Relaxed structures from a DFT study of the gas-phase reaction HfCpCl3 + Si(NH2)(OSiH3)3 → Hf(NH2)Cl3 + Si(OSiH3)3(cyclo[CHCHCHCHCH]); second reactant: a molecular model of an amino group on oxide, surface modeled: silicon oxynitride

They can include metastable forms and fragments. Learned potentials proposed many of the starting structures.

The reactants' complex (5 C, 3 Cl, 16 H, 1 Hf, 1 N, 3 O and 4 Si atoms, singlet), relaxed in ωB97X-D3(BJ):
33
pbc="F F F"
Hf -0.058 2.294 -0.273
C -1.101 0.68 -1.877
H -0.697 -0.324 -1.999
C -2.105 1.057 -0.947
H -2.577 0.408 -0.213
C -2.364 2.438 -1.124
H -3.056 3.041 -0.537
C -1.519 2.916 -2.159
H -1.445 3.949 -2.498
C -0.743 1.827 -2.629
H 0.018 1.877 -3.406
Cl -0.365 1.365 1.963
Cl -0.512 4.456 0.618
Cl 1.967 3.122 -1.298
N 1.413 0.42 -0.23
H 2.156 0.822 0.34
H 1.809 0.36 -1.165
Si 0.997 -1.183 0.392
O 1.57 -2.209 -0.727
Si 0.943 -3.596 -1.37
H 2.038 -4.297 -2.079
H 0.393 -4.457 -0.294
H -0.138 -3.25 -2.329
O 1.731 -1.382 1.809
Si 2.316 -0.562 3.116
H 2.828 0.757 2.664
H 1.264 -0.394 4.141
H 3.437 -1.364 3.662
O -0.592 -1.452 0.499
Si -1.659 -1.748 1.73
H -2.148 -3.138 1.552
H -0.997 -1.617 3.046
H -2.803 -0.815 1.619
